Relaxed structures from a DFT study of interstitial C at the 1/2⟨110⟩ 60° dislocation in Cu (Fm-3m)

They can include metastable forms and reference structures, such as a clean host or a free molecule. Learned potentials proposed many of the starting structures, and made any amorphous part.

The defect in the dipole's cell (CCu630), relaxed in PBEsol with the first 408 atoms held:
631
Lattice="38.3183 0 -0.6299 1.134 24.7042 0.6525 0 0 7.559" pbc="T T T"
Cu 37.302 9.267 -0.253
Cu 34.447 11.239 -0.177
Cu 16.905 5.121 -0.135
Cu 22.924 6.986 -0.073
Cu 27.272 6.958 -0.053
Cu 31.613 7.018 -0.056
Cu 18.603 7.118 -0.092
Cu 35.933 7.139 -0.117
Cu 33.022 9.123 -0.106
Cu 30.176 11.139 -0.064
Cu 36.321 1.027 0.007
Cu 33.232 2.956 -0.027
Cu 37.722 3.107 0.033
Cu 30.205 4.933 -0.049
Cu 34.618 5.036 -0.019
Cu 24.434 9.028 -0.037
Cu 28.729 9.04 -0.048
Cu 20.152 9.137 -0.045
Cu 1.882 7.311 0.271
Cu 36.044 23.65 0.636
Cu 2.519 1.179 0.718
Cu 0.779 5.183 0.729
Cu 37.773 19.651 0.664
Cu 39.147 21.733 0.676
Cu 3.948 3.23 0.837
Cu 36.519 17.538 0.844
Cu 7.054 1.239 0.867
Cu 38.01 13.446 0.908
Cu 11.574 1.232 0.953
Cu 8.514 3.272 1.002
Cu 5.376 5.264 1.049
Cu 36.582 11.314 0.997
Cu 35.155 15.408 1.004
Cu 13.071 3.241 1.051
Cu 19.151 5.034 1.129
Cu 14.624 5.216 1.125
Cu 9.965 5.306 1.124
Cu 38.073 7.225 1.056
Cu 35.164 9.186 1.094
Cu 33.741 13.292 1.095
Cu 34.068 0.947 1.237
Cu 31.001 2.902 1.207
Cu 28.002 4.907 1.194
Cu 32.408 4.977 1.225
Cu 20.756 7.04 1.176
Cu 25.098 6.959 1.198
Cu 29.444 6.98 1.209
Cu 33.777 7.071 1.185
Cu 16.478 7.215 1.163
Cu 8.213 7.37 1.197
Cu 12.332 7.409 1.169
Cu 26.582 9.021 1.222
Cu 22.288 9.067 1.22
Cu 30.876 9.075 1.191
Cu 18.027 9.23 1.212
Cu 13.807 9.441 1.219
Cu 9.595 9.493 1.25
Cu 32.311 11.181 1.15
Cu 35.471 3.026 1.258
Cu 36.843 5.107 1.274
Cu 5.38 9.435 1.33
Cu 19.519 11.247 1.256
Cu 6.79 11.538 1.327
Cu 15.279 11.455 1.26
Cu 11.032 11.574 1.276
Cu 16.753 13.47 1.3
Cu 8.23 13.638 1.325
Cu 12.496 13.624 1.302
Cu 9.696 15.72 1.333
Cu 13.987 15.659 1.337
Cu 6.839 17.767 1.347
Cu 3.883 19.775 1.335
Cu 2.234 23.81 1.326
Cu 4.005 7.338 1.35
Cu 2.533 11.462 1.442
Cu 3.964 13.57 1.393
Cu 1.111 15.571 1.445
Cu 5.401 15.675 1.358
Cu 2.503 17.683 1.365
Cu 11.186 17.778 1.36
Cu 8.288 19.837 1.367
Cu 12.703 19.811 1.406
Cu 5.296 21.849 1.355
Cu 9.753 21.882 1.421
Cu 6.732 23.905 1.412
Cu 1.119 9.351 1.524
Cu 14.21 21.822 1.469
Cu 11.227 23.913 1.505
Cu 0.26 1.11 1.93
Cu 35.528 19.575 1.856
Cu 36.899 21.653 1.904
Cu 38.3 23.733 1.927
Cu 1.669 3.186 1.986
Cu 38.663 17.619 2.031
Cu 4.785 1.219 2.052
Cu 9.318 1.248 2.18
Cu 13.827 1.177 2.232
Cu 6.231 3.251 2.2
Cu 3.078 5.236 2.17
Cu 38.716 11.397 2.162
Cu 37.29 15.494 2.156
Cu 15.343 3.156 2.32
Cu 10.794 3.279 2.294
Cu 37.302 9.267 2.267
Cu 34.447 11.239 2.343
Cu 35.876 13.363 2.262
Cu 16.905 5.121 2.384
Cu 7.662 5.286 2.365
Cu 12.299 5.29 2.387
Cu 22.924 6.986 2.447
Cu 18.603 7.118 2.427
Cu 35.933 7.139 2.403
Cu 14.389 7.326 2.424
Cu 10.282 7.41 2.438
Cu 33.022 9.123 2.414
Cu 36.321 1.027 2.526
Cu 33.232 2.956 2.492
Cu 30.205 4.933 2.47
Cu 34.618 5.036 2.501
Cu 27.272 6.958 2.466
Cu 31.613 7.018 2.463
Cu 6.117 7.343 2.503
Cu 24.434 9.028 2.483
Cu 28.729 9.04 2.472
Cu 20.152 9.137 2.475
Cu 15.915 9.339 2.473
Cu 7.49 9.461 2.54
Cu 11.7 9.499 2.49
Cu 30.176 11.139 2.456
Cu 17.398 11.351 2.517
Cu 13.156 11.537 2.525
Cu 37.722 3.107 2.552
Cu 4.665 11.505 2.634
Cu 8.911 11.566 2.556
Cu 6.098 13.609 2.611
Cu 10.362 13.648 2.569
Cu 14.627 13.561 2.56
Cu 7.548 15.706 2.6
Cu 11.843 15.705 2.593
Cu 4.669 17.732 2.61
Cu 13.359 17.744 2.632
Cu 9.011 17.784 2.611
Cu 1.675 19.72 2.579
Cu 6.086 19.815 2.609
Cu 10.493 19.836 2.647
Cu 3.066 21.799 2.589
Cu 7.524 21.876 2.647
Cu 4.482 23.87 2.623
Cu 3.256 9.406 2.669
Cu 1.828 13.517 2.715
Cu 3.254 15.63 2.651
Cu 11.98 21.866 2.709
Cu 8.982 23.918 2.724
Cu 1.882 7.311 2.79
Cu 13.468 23.881 2.791
Cu 2.519 1.179 3.238
Cu 0.779 5.183 3.249
Cu 37.773 19.651 3.183
Cu 39.147 21.733 3.195
Cu 36.044 23.65 3.156
Cu 7.054 1.239 3.387
Cu 3.948 3.23 3.357
Cu 38.01 13.446 3.427
Cu 36.519 17.538 3.364
Cu 11.574 1.232 3.472
Cu 8.514 3.272 3.521
Cu 36.582 11.314 3.517
Cu 35.155 15.408 3.524
Cu 13.071 3.241 3.571
Cu 19.151 5.034 3.649
Cu 14.624 5.216 3.644
Cu 5.376 5.264 3.569
Cu 9.965 5.306 3.644
Cu 38.073 7.225 3.576
Cu 35.164 9.186 3.614
Cu 33.741 13.292 3.615
Cu 31.001 2.902 3.727
Cu 28.002 4.907 3.713
Cu 32.408 4.977 3.744
Cu 20.756 7.04 3.696
Cu 25.098 6.959 3.718
Cu 29.444 6.98 3.729
Cu 33.777 7.071 3.705
Cu 16.478 7.215 3.683
Cu 8.213 7.37 3.717
Cu 12.332 7.409 3.689
Cu 26.582 9.021 3.741
Cu 22.288 9.067 3.739
Cu 30.876 9.075 3.711
Cu 18.027 9.23 3.732
Cu 13.807 9.441 3.739
Cu 32.311 11.181 3.669
Cu 34.068 0.947 3.757
Cu 35.471 3.026 3.777
Cu 36.843 5.107 3.793
Cu 5.38 9.435 3.849
Cu 9.595 9.493 3.769
Cu 19.519 11.247 3.776
Cu 6.79 11.538 3.847
Cu 15.279 11.455 3.779
Cu 11.032 11.574 3.796
Cu 16.753 13.47 3.819
Cu 8.23 13.638 3.844
Cu 12.496 13.624 3.822
Cu 2.234 23.81 3.846
Cu 4.005 7.338 3.87
Cu 3.964 13.57 3.913
Cu 5.401 15.675 3.878
Cu 9.696 15.72 3.853
Cu 13.987 15.659 3.857
Cu 2.503 17.683 3.885
Cu 6.839 17.767 3.866
Cu 11.186 17.778 3.88
Cu 3.883 19.775 3.854
Cu 8.288 19.837 3.887
Cu 12.703 19.811 3.925
Cu 5.296 21.849 3.875
Cu 9.753 21.882 3.941
Cu 6.732 23.905 3.932
Cu 1.119 9.351 4.043
Cu 2.533 11.462 3.961
Cu 1.111 15.571 3.965
Cu 14.21 21.822 3.989
Cu 11.227 23.913 4.024
Cu 0.26 1.11 4.449
Cu 35.528 19.575 4.376
Cu 36.899 21.653 4.424
Cu 38.3 23.733 4.447
Cu 1.669 3.186 4.505
Cu 38.663 17.619 4.55
Cu 4.785 1.219 4.571
Cu 9.318 1.248 4.7
Cu 6.231 3.251 4.719
Cu 3.078 5.236 4.69
Cu 38.716 11.397 4.681
Cu 37.29 15.494 4.676
Cu 13.827 1.177 4.751
Cu 15.343 3.156 4.84
Cu 10.794 3.279 4.814
Cu 37.302 9.267 4.786
Cu 35.876 13.363 4.781
Cu 16.905 5.121 4.904
Cu 7.662 5.286 4.885
Cu 12.299 5.29 4.907
Cu 18.603 7.118 4.947
Cu 35.933 7.139 4.922
Cu 14.389 7.326 4.943
Cu 33.022 9.123 4.934
Cu 34.447 11.239 4.862
Cu 36.321 1.027 5.046
Cu 33.232 2.956 5.012
Cu 30.205 4.933 4.99
Cu 34.618 5.036 5.02
Cu 22.924 6.986 4.966
Cu 27.272 6.958 4.986
Cu 31.613 7.018 4.983
Cu 6.117 7.343 5.022
Cu 10.282 7.41 4.958
Cu 24.434 9.028 5.003
Cu 28.729 9.04 4.992
Cu 20.152 9.137 4.994
Cu 15.915 9.339 4.992
Cu 11.7 9.499 5.01
Cu 30.176 11.139 4.975
Cu 17.398 11.351 5.037
Cu 13.156 11.537 5.045
Cu 37.722 3.107 5.072
Cu 7.49 9.461 5.06
Cu 8.911 11.566 5.076
Cu 6.098 13.609 5.131
Cu 10.362 13.648 5.089
Cu 14.627 13.561 5.08
Cu 7.548 15.706 5.12
Cu 11.843 15.705 5.113
Cu 4.669 17.732 5.129
Cu 9.011 17.784 5.13
Cu 1.675 19.72 5.099
Cu 6.086 19.815 5.129
Cu 3.066 21.799 5.109
Cu 4.482 23.87 5.142
Cu 3.256 9.406 5.188
Cu 4.665 11.505 5.153
Cu 1.828 13.517 5.234
Cu 3.254 15.63 5.17
Cu 13.359 17.744 5.151
Cu 10.493 19.836 5.167
Cu 7.524 21.876 5.167
Cu 11.98 21.866 5.229
Cu 8.982 23.918 5.244
Cu 1.882 7.311 5.31
Cu 13.468 23.881 5.311
Cu 37.773 19.651 5.703
Cu 39.147 21.733 5.715
Cu 36.044 23.65 5.675
Cu 2.519 1.179 5.758
Cu 0.779 5.183 5.768
Cu 7.054 1.239 5.907
Cu 3.948 3.23 5.877
Cu 38.01 13.446 5.947
Cu 36.519 17.538 5.883
Cu 11.574 1.232 5.992
Cu 8.514 3.272 6.041
Cu 36.582 11.314 6.036
Cu 35.155 15.408 6.043
Cu 13.071 3.241 6.09
Cu 5.376 5.264 6.088
Cu 38.073 7.225 6.096
Cu 35.164 9.186 6.133
Cu 33.741 13.292 6.134
Cu 31.001 2.902 6.247
Cu 28.002 4.907 6.233
Cu 19.151 5.034 6.168
Cu 14.624 5.216 6.164
Cu 9.965 5.306 6.164
Cu 20.756 7.04 6.215
Cu 25.098 6.959 6.237
Cu 29.444 6.98 6.249
Cu 33.777 7.071 6.224
Cu 16.478 7.215 6.202
Cu 8.213 7.37 6.236
Cu 12.332 7.409 6.209
Cu 30.876 9.075 6.231
Cu 32.311 11.181 6.189
Cu 34.068 0.947 6.277
Cu 35.471 3.026 6.297
Cu 32.408 4.977 6.264
Cu 36.843 5.107 6.313
Cu 26.582 9.021 6.261
Cu 22.288 9.067 6.259
Cu 18.027 9.23 6.251
Cu 13.807 9.441 6.258
Cu 9.595 9.493 6.289
Cu 19.519 11.247 6.296
Cu 15.279 11.455 6.299
Cu 11.032 11.574 6.316
Cu 16.753 13.47 6.339
Cu 12.496 13.624 6.342
Cu 4.005 7.338 6.389
Cu 5.38 9.435 6.369
Cu 6.79 11.538 6.367
Cu 3.964 13.57 6.433
Cu 8.23 13.638 6.364
Cu 5.401 15.675 6.397
Cu 9.696 15.72 6.373
Cu 13.987 15.659 6.377
Cu 2.503 17.683 6.404
Cu 6.839 17.767 6.386
Cu 11.186 17.778 6.4
Cu 3.883 19.775 6.374
Cu 8.288 19.837 6.406
Cu 12.703 19.811 6.445
Cu 5.296 21.849 6.395
Cu 2.234 23.81 6.365
Cu 2.533 11.462 6.481
Cu 1.111 15.571 6.484
Cu 14.21 21.822 6.509
Cu 9.753 21.882 6.461
Cu 6.732 23.905 6.452
Cu 11.227 23.913 6.544
Cu 1.119 9.351 6.563
Cu 35.528 19.575 6.895
Cu 36.899 21.653 6.944
Cu 0.26 1.11 6.969
Cu 1.669 3.186 7.025
Cu 38.3 23.733 6.966
Cu 4.785 1.219 7.091
Cu 38.663 17.619 7.07
Cu 9.318 1.248 7.22
Cu 6.231 3.251 7.239
Cu 3.078 5.236 7.209
Cu 38.716 11.397 7.201
Cu 37.29 15.494 7.196
Cu 13.827 1.177 7.271
Cu 10.794 3.279 7.334
Cu 35.876 13.363 7.301
Cu 15.343 3.156 7.359
Cu 7.662 5.286 7.405
Cu 12.299 5.29 7.426
Cu 6.117 7.343 7.542
Cu 14.389 7.326 7.463
Cu 10.282 7.41 7.478
Cu 15.915 9.339 7.512
Cu 11.7 9.499 7.53
Cu 7.49 9.461 7.58
Cu 17.398 11.351 7.556
Cu 13.156 11.537 7.565
Cu 8.911 11.566 7.595
Cu 10.362 13.648 7.61
Cu 14.627 13.561 7.599
Cu 7.548 15.706 7.64
Cu 11.843 15.705 7.633
Cu 4.669 17.732 7.649
Cu 1.675 19.72 7.619
Cu 6.086 19.815 7.648
Cu 3.066 21.799 7.628
Cu 3.256 9.406 7.708
Cu 4.665 11.505 7.673
Cu 6.098 13.609 7.651
Cu 3.254 15.63 7.69
Cu 13.359 17.744 7.671
Cu 9.011 17.784 7.651
Cu 10.493 19.836 7.686
Cu 7.524 21.876 7.688
Cu 11.98 21.866 7.75
Cu 4.482 23.87 7.662
Cu 1.828 13.517 7.754
Cu 8.982 23.918 7.763
Cu 13.468 23.881 7.83
Cu 18.334 0.999 -0.262
Cu 27.329 0.833 -0.153
Cu 22.827 0.853 -0.23
Cu 19.85 2.975 -0.183
Cu 31.823 0.885 -0.055
Cu 24.316 2.87 -0.145
Cu 28.775 2.873 -0.082
Cu 25.798 4.904 -0.086
Cu 21.376 4.969 -0.121
Cu 31.609 13.243 -0.092
Cu 25.915 11.082 -0.016
Cu 21.645 11.159 -0.003
Cu 23.115 13.177 0.031
Cu 27.365 13.175 -0.006
Cu 28.783 15.286 0.003
Cu 30.164 17.393 0.028
Cu 24.577 15.2 0.063
Cu 20.356 15.381 0.085
Cu 25.984 17.312 0.111
Cu 21.886 17.394 0.14
Cu 23.855 19.336 0.238
Cu 28.683 19.459 0.201
Cu 20.922 21.576 0.248
Cu 25.558 21.494 0.32
Cu 22.457 23.558 0.333
Cu 33.247 19.514 0.439
Cu 30.096 21.498 0.382
Cu 27.006 23.509 0.398
Cu 31.531 23.532 0.529
Cu 34.644 21.573 0.59
Cu 20.581 0.915 1.012
Cu 16.081 1.093 0.986
Cu 25.072 0.824 1.065
Cu 22.085 2.911 1.089
Cu 26.545 2.858 1.144
Cu 17.602 3.062 1.066
Cu 29.572 0.843 1.161
Cu 23.59 4.923 1.155
Cu 28.046 11.105 1.226
Cu 29.484 13.209 1.219
Cu 30.896 15.307 1.209
Cu 32.273 17.4 1.162
Cu 23.778 11.098 1.253
Cu 25.245 13.143 1.276
Cu 20.989 13.259 1.297
Cu 26.68 15.241 1.301
Cu 22.459 15.26 1.339
Cu 18.244 15.487 1.345
Cu 28.059 17.379 1.344
Cu 23.936 17.248 1.402
Cu 19.79 17.505 1.395
Cu 15.521 17.681 1.383
Cu 26.369 19.416 1.444
Cu 21.606 19.508 1.449
Cu 17.125 19.687 1.431
Cu 30.953 19.48 1.534
Cu 23.197 21.486 1.538
Cu 18.677 21.669 1.497
Cu 15.708 23.818 1.55
Cu 27.814 21.471 1.571
Cu 24.718 23.509 1.614
Cu 20.203 23.642 1.579
Cu 29.259 23.506 1.714
Cu 32.373 21.518 1.75
Cu 33.791 23.578 1.853
Cu 34.395 17.445 2.239
Cu 22.824 0.861 2.287
Cu 18.331 1.002 2.258
Cu 19.849 2.976 2.336
Cu 27.314 0.817 2.366
Cu 24.314 2.872 2.374
Cu 28.77 2.866 2.437
Cu 25.798 4.902 2.433
Cu 21.376 4.968 2.399
Cu 31.61 13.241 2.427
Cu 33.022 15.342 2.38
Cu 31.821 0.884 2.464
Cu 25.914 11.083 2.504
Cu 21.644 11.157 2.516
Cu 27.364 13.173 2.514
Cu 28.782 15.287 2.524
Cu 30.159 17.397 2.548
Cu 23.115 13.172 2.551
Cu 18.873 13.367 2.559
Cu 24.577 15.193 2.586
Cu 20.354 15.381 2.603
Cu 16.122 15.582 2.602
Cu 25.987 17.317 2.63
Cu 21.876 17.392 2.653
Cu 17.668 17.601 2.651
Cu 23.986 19.406 2.695
Cu 28.672 19.458 2.713
Cu 19.357 19.602 2.698
Cu 14.911 19.759 2.681
Cu 16.437 21.754 2.745
Cu 25.509 21.452 2.776
Cu 20.933 21.576 2.766
Cu 22.462 23.557 2.85
Cu 17.951 23.734 2.824
Cu 30.101 21.494 2.898
Cu 26.978 23.481 2.917
Cu 33.249 19.513 2.957
Cu 31.533 23.531 3.047
Cu 34.642 21.573 3.109
Cu 20.581 0.915 3.53
Cu 16.08 1.093 3.507
Cu 25.07 0.83 3.58
Cu 22.085 2.911 3.612
Cu 17.602 3.062 3.587
Cu 29.573 0.844 3.679
Cu 26.543 2.858 3.663
Cu 23.59 4.924 3.674
Cu 28.045 11.106 3.746
Cu 29.483 13.209 3.738
Cu 30.896 15.307 3.727
Cu 32.273 17.398 3.679
Cu 23.778 11.098 3.774
Cu 25.245 13.142 3.799
Cu 20.989 13.26 3.816
Cu 26.681 15.24 3.819
Cu 22.459 15.266 3.854
Cu 18.244 15.488 3.864
Cu 23.935 17.266 3.894
Cu 28.061 17.379 3.867
Cu 19.792 17.506 3.914
Cu 15.522 17.681 3.903
Cu 26.383 19.419 3.923
Cu 21.629 19.51 3.949
Cu 17.127 19.688 3.952
Cu 23.209 21.493 4.017
Cu 18.677 21.67 4.014
Cu 30.956 19.479 4.051
Cu 27.837 21.473 4.077
Cu 24.716 23.523 4.118
Cu 20.203 23.643 4.094
Cu 15.708 23.818 4.071
Cu 29.268 23.509 4.229
Cu 32.375 21.518 4.271
Cu 33.793 23.579 4.372
Cu 22.826 0.857 4.81
Cu 18.335 0.998 4.777
Cu 34.393 17.446 4.759
Cu 27.328 0.835 4.886
Cu 24.316 2.872 4.893
Cu 19.85 2.975 4.855
Cu 21.376 4.969 4.919
Cu 31.609 13.243 4.947
Cu 33.021 15.343 4.9
Cu 31.825 0.886 4.983
Cu 28.775 2.874 4.958
Cu 25.798 4.903 4.953
Cu 25.915 11.081 5.025
Cu 21.644 11.159 5.036
Cu 27.365 13.174 5.034
Cu 28.783 15.285 5.044
Cu 23.115 13.18 5.069
Cu 18.872 13.366 5.079
Cu 24.576 15.204 5.102
Cu 20.356 15.381 5.122
Cu 16.122 15.582 5.122
Cu 25.986 17.313 5.144
Cu 30.164 17.392 5.067
Cu 21.885 17.397 5.169
Cu 17.671 17.601 5.171
Cu 23.911 19.36 5.161
Cu 28.692 19.459 5.231
Cu 19.357 19.603 5.214
Cu 14.909 19.759 5.2
Cu 25.589 21.513 5.224
Cu 20.927 21.578 5.28
Cu 16.438 21.754 5.264
Cu 17.956 23.732 5.344
Cu 30.107 21.499 5.419
Cu 27.014 23.519 5.426
Cu 22.457 23.56 5.369
Cu 33.248 19.514 5.478
Cu 34.643 21.573 5.629
Cu 31.537 23.534 5.566
Cu 16.08 1.093 6.025
Cu 25.076 0.83 6.101
Cu 20.582 0.917 6.051
Cu 22.086 2.91 6.131
Cu 17.602 3.061 6.106
Cu 29.579 0.848 6.199
Cu 26.544 2.861 6.184
Cu 23.591 4.922 6.195
Cu 30.895 15.308 6.248
Cu 32.273 17.4 6.201
Cu 23.778 11.101 6.292
Cu 28.046 11.106 6.266
Cu 25.245 13.144 6.316
Cu 29.484 13.208 6.258
Cu 20.99 13.261 6.336
Cu 26.679 15.243 6.339
Cu 22.457 15.266 6.376
Cu 18.245 15.488 6.384
Cu 23.937 17.249 6.423
Cu 28.06 17.383 6.385
Cu 19.797 17.504 6.435
Cu 15.522 17.681 6.422
Cu 26.449 19.411 6.459
Cu 21.576 19.499 6.476
Cu 17.124 19.687 6.47
C 24.772 20.397 6.522
Cu 18.674 21.667 6.534
Cu 30.956 19.48 6.573
Cu 23.16 21.498 6.56
Cu 27.858 21.495 6.605
Cu 24.726 23.521 6.646
Cu 20.205 23.64 6.616
Cu 15.709 23.818 6.59
Cu 32.375 21.519 6.792
Cu 29.273 23.521 6.75
Cu 33.79 23.578 6.892
Cu 34.393 17.446 7.279
Cu 33.021 15.343 7.419
Cu 18.872 13.366 7.598
Cu 16.122 15.581 7.642
Cu 17.669 17.6 7.69
Cu 19.351 19.601 7.737
Cu 14.909 19.759 7.72
Cu 16.438 21.754 7.785
Cu 17.956 23.732 7.863
